Relaxed point defects in ScCo7Ga16 (C2/m)

Each is one defect in a periodic cell, named by the atoms that it adds and removes. Nearby atoms may have rearranged, and its site needn't be the most stable one. Unless it was free, the lattice is the bulk crystal's, which may come from another functional.

Co in place of one Sc atom (Co15Ga32Sc, net moment 2.8 μB), relaxed in r2SCAN:
48
Lattice="0 8.1705 -5.2513 8.1705 0 -5.2513 0 -8.1705 -5.2513" pbc="T T T"
Ga 6.031 0 -14.372
Ga 6.126 -4.073 -11.821
Ga 4.098 -2.044 -11.821
Ga 6.131 0 -11.815
Ga 4.098 2.044 -11.821
Ga 6.126 4.073 -11.821
Co 4.128 0 -10.503
Ga 6.126 -4.073 -9.184
Ga 4.098 -2.044 -9.184
Ga 6.131 0 -9.19
Ga 4.098 2.044 -9.184
Ga 6.126 4.073 -9.184
Ga 0 -2.14 -9.12
Ga 2.14 0 -9.12
Ga 0 2.14 -9.12
Co 4.085 -4.085 -7.877
Co 0 0 -7.905
Co 4.085 0 -7.877
Co 4.085 4.085 -7.877
Ga 2.044 -4.073 -6.57
Ga 0 -2.039 -6.564
Ga 4.073 -2.044 -6.57
Ga 2.039 0 -6.564
Ga 6.031 0 -6.634
Ga 0 2.039 -6.564
Ga 4.073 2.044 -6.57
Ga 2.044 4.073 -6.57
Co 4.085 -4.085 -5.251
Co 0 -4.042 -5.251
Co 0 0 -5.251
Co 4.042 0 -5.251
Co 0 4.042 -5.251
Co 4.085 4.085 -5.251
Ga 2.044 -4.073 -3.933
Ga 0 -2.039 -3.939
Ga 4.073 -2.044 -3.933
Ga 2.039 0 -3.939
Ga 0 2.039 -3.939
Ga 4.073 2.044 -3.933
Ga 2.044 4.073 -3.933
Co 0 -4.085 -2.626
Co 0 0 -2.598
Co 4.085 0 -2.626
Co 0 4.085 -2.626
Ga 0 -2.14 -1.382
Ga 2.14 0 -1.382
Ga 0 2.14 -1.382
Sc 0 0 0
